Relaxed structures: CdS0.6875Se0.3125/Hg0.375Cd0.625S0.6875Se0.3125 on InP(001)

Each layer is strained to the substrate's lattice, and an alloy is one quasirandom cell.

Bulk Hg0.375Cd0.625S0.6875Se0.3125, strained in its (001) plane (10 Cd, 6 Hg, 11 S and 5 Se atoms), relaxed in r2SCAN+rVV10:
32
Lattice="8.3226 0 0 0 8.3226 0 0 0 12.1334" pbc="T T T"
Cd 4.164 4.159 0.63
Cd 8.321 4.225 0.689
Cd 4.225 8.321 0.682
Hg 8.269 8.257 0.742
Se 2.094 4.208 2.258
Se 6.229 4.205 2.264
Se 2.109 8.281 2.266
S 6.218 8.283 2.268
Hg 6.295 2.027 3.768
Hg 2.021 2.085 3.831
Cd 2.084 6.243 3.932
Cd 6.238 6.304 3.866
S 4.178 6.234 5.349
S 8.306 6.25 5.348
Se 4.177 2.087 5.374
S 8.303 2.073 5.367
Cd 4.165 4.235 6.896
Hg 8.316 4.163 6.852
Hg 0 8.321 6.866
Hg 4.158 8.256 6.906
S 2.088 4.183 8.356
S 6.233 4.183 8.356
S 2.072 8.298 8.374
S 6.25 8.298 8.373
Cd 2.143 2.079 9.787
Cd 6.181 2.084 9.774
Cd 6.242 6.235 9.848
Cd 2.081 6.24 9.86
S 4.169 2.065 11.324
Se 8.317 2.078 11.31
S 8.316 6.238 11.298
S 4.169 6.255 11.319

A superlattice of the two layers (39 Cd, 9 Hg, 33 S and 15 Se atoms), relaxed in r2SCAN:
96
Lattice="8.3226 0 0 0 8.3226 0 0 0 36.2709" pbc="T T T"
Cd 0.049 0.007 0.745
Cd 8.31 4.158 0.799
Cd 4.108 8.277 0.816
Cd 4.173 4.21 0.869
S 2.062 4.175 2.288
S 6.26 4.176 2.316
S 2.059 8.31 2.291
Se 6.259 8.311 2.316
Cd 2.078 2.077 3.739
Cd 6.241 2.137 3.829
Cd 2.074 6.246 3.769
Cd 6.246 6.187 3.859
S 0.027 2.074 5.244
S 4.132 2.073 5.242
S 0.027 6.25 5.273
S 4.133 6.249 5.273
Cd 0.003 0.008 6.732
Cd 4.157 0.013 6.745
Cd 4.097 4.149 6.702
Cd 0.061 4.155 6.691
S 2.073 0.017 8.213
S 6.249 0.02 8.206
S 2.072 4.143 8.221
Se 6.247 4.145 8.218
Cd 2.078 6.239 9.645
Cd 2.024 2.082 9.705
Cd 6.243 6.306 9.719
Cd 6.302 2.02 9.778
S 0.027 2.089 11.28
Se 4.139 2.088 11.272
Se 0.025 6.234 11.288
Se 4.136 6.232 11.284
Cd 0.073 0.06 12.799
Cd 0.008 4.102 12.844
Cd 4.093 0.005 12.858
Cd 4.158 4.153 12.901
Se 6.26 0.016 14.336
S 6.258 4.14 14.33
S 2.066 0.016 14.369
S 2.068 4.143 14.356
Cd 2.083 6.241 15.799
Cd 6.242 6.182 15.833
Cd 2.07 2.078 15.851
Cd 6.257 2.136 15.888
S 0.008 2.083 17.335
S 4.158 2.075 17.317
S 0.006 6.223 17.266
S 4.158 6.246 17.285
Cd 4.155 4.165 18.747
Cd 0.009 4.179 18.762
Cd 4.222 8.316 18.777
Hg 8.272 8.276 18.801
Se 6.244 4.202 20.344
Se 2.097 8.289 20.347
S 6.231 8.289 20.342
Se 2.081 4.208 20.36
Hg 6.295 2.028 21.851
Hg 2.018 2.085 21.921
Cd 6.246 6.305 21.941
Cd 2.076 6.251 22.016
S 4.181 6.236 23.423
S 8.303 6.253 23.437
Se 4.178 2.086 23.456
S 8.3 2.073 23.455
Hg 8.315 4.162 24.939
Hg 0 0.001 24.955
Cd 4.165 4.235 24.973
Hg 4.159 8.256 24.986
S 2.09 4.182 26.437
S 6.23 4.183 26.439
S 2.074 8.298 26.457
S 6.247 8.3 26.457
Cd 2.141 2.08 27.873
Cd 6.183 2.084 27.861
Cd 2.081 6.238 27.941
Cd 6.242 6.237 27.929
S 4.17 2.063 29.408
Se 8.316 2.075 29.398
S 8.316 6.239 29.379
S 4.169 6.256 29.4
Cd 4.168 4.16 30.843
Cd 8.317 4.226 30.904
Cd 4.223 8.319 30.901
Hg 8.273 8.253 30.966
Se 2.095 4.221 32.46
Se 6.228 4.216 32.482
Se 2.111 8.272 32.491
S 6.218 8.272 32.492
Hg 6.296 2.031 33.966
Hg 2.018 2.099 34.021
Cd 6.232 6.3 34.112
Cd 2.088 6.23 34.163
Se 4.171 2.095 35.576
S 8.307 2.095 35.575
S 4.171 6.232 35.601
S 8.311 6.233 35.579
